Relaxed crystal structures

Cu2ZnGeTeSe3 (Cm), relaxed in r2SCAN:
{"group": "Cm", "cell": {"a": 8.087, "b": 8.019, "c": 6.958, "beta": 125.14}, "sites": [["Cu", "4b", 0, 0.2354, 0], ["Zn", "2a", 0.4951, 0, 0.4772], ["Ge", "2a", 0.9795, 0, 0.4824], ["Te", "2a", 0.3723, 0, 0.7553], ["Se", "2a", 0.8691, 0, 0.7397], ["Se", "4b", 0.3622, 0.2561, 0.2273]]}

Ag2ZnGeSeS3 (Cm), relaxed in r2SCAN:
{"group": "Cm", "cell": {"a": 7.69, "b": 7.557, "c": 7.213, "beta": 122.1}, "sites": [["Ag", "4b", 0, 0.2252, 0], ["Zn", "2a", 0.4942, 0, 0.4836], ["Ge", "2a", 0.9906, 0, 0.4871], ["Se", "2a", 0.3531, 0, 0.7224], ["S", "2a", 0.8553, 0, 0.6959], ["S", "4b", 0.3842, 0.2602, 0.2689]]}
